Relaxed structures: Pnma ZrPtGe(001) on Pm-3m LaMg(100)

3 cells of ZrPtGe(001) on 5 of LaMg(100), with [010] along [010]; the film is strained by −0.4% and −1.1% in the plane and +0.8% along its normal. The learned potential PET-MAD placed the film on the substrate, for up to three pairs of terminations. DFT then relaxed up to 6 Å on each side of the interface, with the rest of the substrate held and the rest of the film rigid, and the same atoms of each slab alone.

The interface (18 Ge, 15 La, 15 Mg, 18 Pt and 18 Zr atoms), relaxed in r2SCAN+rVV10:
84
Lattice="3.9634 0 0 0 19.8173 0 0 0 35.84" pbc="T T F"
Mg 1.984 1.974 6.686
Mg 1.984 5.938 6.686
Mg 1.984 9.901 6.686
Mg 1.984 13.865 6.686
Mg 1.984 17.828 6.686
La 0 3.959 8.66
La 0 7.923 8.66
La 0 11.886 8.66
La 0 15.85 8.66
La 0 19.813 8.66
Mg 1.984 1.979 10.644
Mg 1.984 5.942 10.644
Mg 1.984 9.906 10.644
Mg 1.984 13.869 10.644
Mg 1.984 17.833 10.644
La 3.942 19.766 12.524
La 3.913 4.035 12.598
La 3.962 7.87 12.61
La 0.024 11.832 12.619
La 0.036 15.966 12.674
Mg 1.902 1.881 14.317
Mg 2.016 9.747 14.564
Mg 2.122 13.835 14.697
Mg 1.854 6.147 14.928
Mg 1.953 18.247 14.909
La 3.802 3.823 16.559
La 0.421 11.802 16.792
La 0.024 16.096 16.814
La 3.726 0.587 17.04
La 3.606 7.978 17.288
Pt 2.325 13.839 17.347
Pt 1.734 5.574 17.662
Pt 1.817 18.364 17.659
Pt 1.667 3.004 18.968
Pt 1.521 9.763 19.018
Pt 1.685 16.104 19.207
Ge 1.613 0.491 19.465
Ge 1.548 7.184 19.579
Ge 1.345 13.595 19.56
Zr 3.541 5.152 19.958
Zr 3.408 11.671 20.023
Zr 3.549 18.317 19.977
Zr 3.576 1.822 20.93
Zr 3.516 8.441 21.037
Zr 3.474 15.015 21.015
Ge 1.569 3.705 21.459
Ge 1.493 10.325 21.523
Ge 1.518 16.942 21.558
Pt 1.562 19.511 21.905
Pt 1.553 6.263 21.951
Pt 1.529 12.883 22.006
Pt 3.539 4.36 22.922
Pt 3.488 10.977 22.942
Pt 3.511 17.602 22.945
Ge 3.535 0.344 23.334
Ge 3.53 6.929 23.358
Ge 3.518 13.55 23.374
Zr 1.544 2.205 23.83
Zr 1.544 8.811 23.83
Zr 1.544 15.417 23.83
Zr 1.542 5.556 24.927
Zr 1.542 12.162 24.927
Zr 1.542 18.768 24.927
Ge 3.524 3.655 25.337
Ge 3.524 10.26 25.337
Ge 3.524 16.866 25.337
Pt 3.527 1.046 25.799
Pt 3.527 7.652 25.799
Pt 3.527 14.258 25.799
Pt 1.544 2.976 26.677
Pt 1.544 9.582 26.677
Pt 1.544 16.188 26.677
Ge 1.541 0.349 27.429
Ge 1.541 6.955 27.429
Ge 1.541 13.56 27.429
Zr 3.52 5.063 27.754
Zr 3.52 11.669 27.754
Zr 3.52 18.275 27.754
Zr 3.522 1.982 28.549
Zr 3.522 8.587 28.549
Zr 3.522 15.193 28.549
Ge 1.54 3.72 29.208
Ge 1.54 10.325 29.208
Ge 1.54 16.931 29.208

The strained slab of Pnma ZrPtGe(001) alone (18 Ge, 18 Pt and 18 Zr atoms), relaxed in r2SCAN+rVV10:
54
Lattice="3.9634 0 0 0 19.8173 0 0 0 24" pbc="T T F"
Pt 3.499 1.341 6.614
Pt 3.499 7.946 6.614
Pt 3.499 14.552 6.614
Ge 1.517 0.148 7.206
Ge 1.517 6.754 7.206
Ge 1.517 13.359 7.206
Pt 1.517 3.081 7.426
Pt 1.517 9.687 7.427
Pt 1.516 16.293 7.427
Zr 3.499 5.024 8.04
Zr 3.499 11.63 8.04
Zr 3.499 18.236 8.04
Zr 3.499 1.856 9.162
Zr 3.499 8.461 9.162
Zr 3.499 15.067 9.162
Ge 1.517 3.817 9.747
Ge 1.517 10.423 9.747
Ge 1.518 17.029 9.747
Pt 1.517 6.418 9.884
Pt 1.517 13.024 9.884
Pt 1.517 19.63 9.884
Pt 3.499 4.405 11.101
Pt 3.499 11.011 11.101
Pt 3.499 17.616 11.101
Ge 3.499 0.318 11.498
Ge 3.499 6.924 11.498
Ge 3.499 13.529 11.498
Zr 1.518 2.215 11.984
Zr 1.518 8.82 11.984
Zr 1.518 15.426 11.984
Zr 1.517 5.566 13.08
Zr 1.517 12.172 13.08
Zr 1.517 18.777 13.08
Ge 3.499 3.664 13.491
Ge 3.499 10.27 13.491
Ge 3.499 16.876 13.491
Pt 3.501 1.056 13.953
Pt 3.501 7.661 13.953
Pt 3.501 14.267 13.953
Pt 1.519 2.986 14.831
Pt 1.519 9.591 14.831
Pt 1.519 16.197 14.831
Ge 1.516 0.358 15.583
Ge 1.516 6.964 15.583
Ge 1.516 13.57 15.583
Zr 3.494 5.073 15.908
Zr 3.494 11.678 15.908
Zr 3.494 18.284 15.908
Zr 3.496 1.991 16.703
Zr 3.496 8.597 16.703
Zr 3.496 15.203 16.703
Ge 1.515 3.729 17.362
Ge 1.515 10.335 17.362
Ge 1.515 16.941 17.362

The interface (18 Ge, 15 La, 15 Mg, 18 Pt and 18 Zr atoms), relaxed in r2SCAN+rVV10:
84
Lattice="3.9634 0 0 0 19.8173 0 0 0 34.56" pbc="T T F"
La 3.96 -0.002 6.582
La 3.96 3.962 6.582
La 3.96 7.925 6.582
La 3.96 11.889 6.582
La 3.96 15.852 6.582
Mg 1.98 1.981 8.426
Mg 1.98 5.944 8.426
Mg 1.98 9.908 8.426
Mg 1.98 13.871 8.426
Mg 1.98 17.835 8.426
La 3.959 0.001 10.394
La 3.959 3.964 10.394
La 3.959 7.928 10.394
La 3.959 11.891 10.394
La 3.959 15.855 10.394
Mg 1.978 5.705 12.295
Mg 1.979 9.888 12.272
Mg 1.978 2.338 12.468
Mg 1.978 14.095 12.543
Mg 1.976 17.545 12.581
La 3.959 0.105 13.862
La 3.961 7.737 13.855
La 3.963 11.795 14.173
La 3.961 4.186 14.76
La 3.95 16.136 15.25
Mg 1.979 1.953 15.834
Mg 1.981 9.469 15.767
Mg 1.981 6.244 16.329
Mg 1.978 18.758 16.345
Mg 1.984 12.626 16.543
Pt 3.961 0.707 16.941
Pt 0 8.017 16.965
Pt 0.003 14.331 17.227
Pt 1.982 3.832 17.788
Pt 1.984 16.684 18.009
Pt 1.984 10.256 18.18
Ge 1.98 1.059 18.472
Ge 1.982 7.661 18.55
Ge 1.984 14.181 18.67
Zr 0 5.594 18.814
Zr 3.963 18.579 18.834
Zr 0.002 12.099 18.964
Zr 3.963 2.247 19.939
Zr 0.001 8.9 20.043
Zr 0.002 15.489 20.081
Ge 1.982 4.173 20.398
Ge 1.982 17.363 20.503
Ge 1.983 10.782 20.593
Pt 1.982 0.087 20.842
Pt 1.982 6.715 20.915
Pt 1.983 13.313 20.999
Pt 0 4.769 21.897
Pt 0 18.015 21.927
Pt 0.001 11.418 21.954
Ge 0.001 0.746 22.304
Ge 0.001 7.339 22.342
Ge 0.001 13.975 22.383
Zr 1.984 2.63 22.822
Zr 1.984 9.236 22.822
Zr 1.984 15.842 22.822
Zr 1.982 5.982 23.918
Zr 1.982 12.587 23.918
Zr 1.982 19.193 23.918
Ge 0.001 4.08 24.328
Ge 0.001 10.685 24.328
Ge 0.001 17.291 24.328
Pt 0.003 1.471 24.79
Pt 0.003 8.077 24.79
Pt 0.003 14.683 24.79
Pt 1.984 3.401 25.668
Pt 1.984 10.007 25.668
Pt 1.984 16.613 25.668
Ge 1.981 0.774 26.421
Ge 1.981 7.38 26.421
Ge 1.981 13.986 26.421
Zr 3.959 5.488 26.745
Zr 3.959 12.094 26.745
Zr 3.959 18.7 26.745
Zr 3.961 2.407 27.541
Zr 3.961 9.012 27.541
Zr 3.961 15.618 27.541
Ge 1.98 4.145 28.199
Ge 1.98 10.751 28.199
Ge 1.98 17.356 28.199

The interface (18 Ge, 15 La, 15 Mg, 18 Pt and 18 Zr atoms), relaxed in r2SCAN+rVV10:
84
Lattice="3.9634 0 0 0 19.8173 0 0 0 35.84" pbc="T T F"
Mg 1.984 1.974 6.803
Mg 1.984 5.938 6.803
Mg 1.984 9.901 6.803
Mg 1.984 13.865 6.803
Mg 1.984 17.828 6.803
La 0 3.959 8.777
La 0 7.923 8.777
La 0 11.886 8.777
La 0 15.85 8.777
La 0 19.813 8.777
Mg 1.984 1.979 10.761
Mg 1.984 5.942 10.761
Mg 1.984 9.906 10.761
Mg 1.984 13.869 10.761
Mg 1.984 17.833 10.761
La 0.016 3.991 12.687
La 0.015 7.862 12.676
La 0.022 19.787 12.708
La 0.021 11.931 12.766
La 0.012 15.849 12.841
Mg 2.006 9.768 14.542
Mg 2.012 2.035 14.559
Mg 2.017 5.93 14.627
Mg 2.019 17.986 14.74
Mg 2.018 13.816 14.9
La 0.008 7.845 16.729
La 0.026 0.136 16.82
La 0.05 11.453 16.842
La 0.111 4.093 16.939
La 0.085 16.175 16.89
Pt 2.131 5.553 18.623
Pt 2.046 18.628 18.559
Ge 2.063 9.523 18.761
Pt 2.048 12.243 18.765
Ge 2.096 2.866 19.001
Ge 2.079 16.106 19.159
Zr 0.118 1.013 19.727
Zr 0.109 7.566 19.706
Zr 0.106 14.129 19.679
Zr 0.114 4.244 20.628
Zr 0.105 10.819 20.575
Zr 0.099 17.435 20.625
Ge 2.093 6.136 21.116
Ge 2.093 19.316 21.051
Ge 2.094 12.724 21.21
Pt 2.099 8.798 21.422
Pt 2.096 2.136 21.512
Pt 2.089 15.328 21.583
Pt 0.116 0.183 22.525
Pt 0.112 6.791 22.541
Pt 0.113 13.393 22.555
Ge 0.115 2.752 22.983
Ge 0.116 9.342 22.963
Ge 0.11 15.977 22.996
Zr 2.097 4.64 23.441
Zr 2.092 17.867 23.441
Zr 2.096 11.217 23.468
Zr 2.096 1.313 24.497
Zr 2.096 7.919 24.497
Zr 2.096 14.525 24.497
Ge 0.114 6.054 24.983
Ge 0.114 12.66 24.983
Ge 0.114 19.265 24.983
Pt 0.117 3.503 25.398
Pt 0.117 10.109 25.398
Pt 0.117 16.715 25.398
Pt 2.097 5.432 26.427
Pt 2.097 12.037 26.427
Pt 2.097 18.643 26.427
Ge 2.095 2.874 26.744
Ge 2.095 9.479 26.744
Ge 2.095 16.085 26.744
Zr 0.11 0.859 27.445
Zr 0.11 7.465 27.445
Zr 0.11 14.07 27.445
Zr 0.111 4.269 28.358
Zr 0.111 10.875 28.358
Zr 0.111 17.48 28.358
Pt 2.096 2.053 29.021
Ge 2.091 6.083 29.025
Pt 2.096 8.659 29.021
Ge 2.091 12.688 29.025
Pt 2.096 15.265 29.021
Ge 2.091 19.294 29.025

The strained slab of Pnma ZrPtGe(001) alone (18 Ge, 18 Pt and 18 Zr atoms), relaxed in r2SCAN+rVV10:
54
Lattice="3.9634 0 0 0 19.8173 0 0 0 24" pbc="T T F"
Ge 2.194 2.775 6.972
Pt 2.195 5.359 6.957
Ge 2.194 9.381 6.972
Pt 2.194 11.964 6.957
Ge 2.194 15.987 6.972
Pt 2.194 18.57 6.957
Zr 0.212 0.916 7.615
Zr 0.212 7.522 7.615
Zr 0.212 14.127 7.615
Zr 0.212 4.147 8.578
Zr 0.212 10.753 8.578
Zr 0.212 17.359 8.578
Ge 2.194 6.149 9.231
Ge 2.194 12.754 9.231
Ge 2.194 19.36 9.231
Pt 2.194 2.105 9.523
Pt 2.194 8.711 9.523
Pt 2.194 15.316 9.523
Pt 0.213 0.176 10.56
Pt 0.212 6.781 10.56
Pt 0.213 13.387 10.56
Ge 0.212 2.732 10.997
Ge 0.212 9.338 10.997
Ge 0.212 15.943 10.997
Zr 2.195 4.605 11.477
Zr 2.195 11.21 11.477
Zr 2.195 17.816 11.477
Zr 2.195 1.297 12.522
Zr 2.195 7.903 12.522
Zr 2.195 14.509 12.522
Ge 0.213 6.038 13.007
Ge 0.213 12.644 13.007
Ge 0.213 19.25 13.007
Pt 0.216 3.487 13.423
Pt 0.216 10.093 13.423
Pt 0.216 16.699 13.423
Pt 2.196 5.416 14.452
Pt 2.196 12.022 14.452
Pt 2.196 18.627 14.452
Ge 2.194 2.858 14.769
Ge 2.194 9.464 14.769
Ge 2.194 16.069 14.769
Zr 0.209 0.843 15.47
Zr 0.209 7.449 15.47
Zr 0.209 14.055 15.47
Zr 0.209 4.253 16.383
Zr 0.209 10.859 16.383
Zr 0.209 17.465 16.383
Pt 2.195 2.037 17.046
Ge 2.19 6.067 17.049
Pt 2.195 8.643 17.046
Ge 2.19 12.673 17.049
Pt 2.195 15.249 17.046
Ge 2.19 19.278 17.049
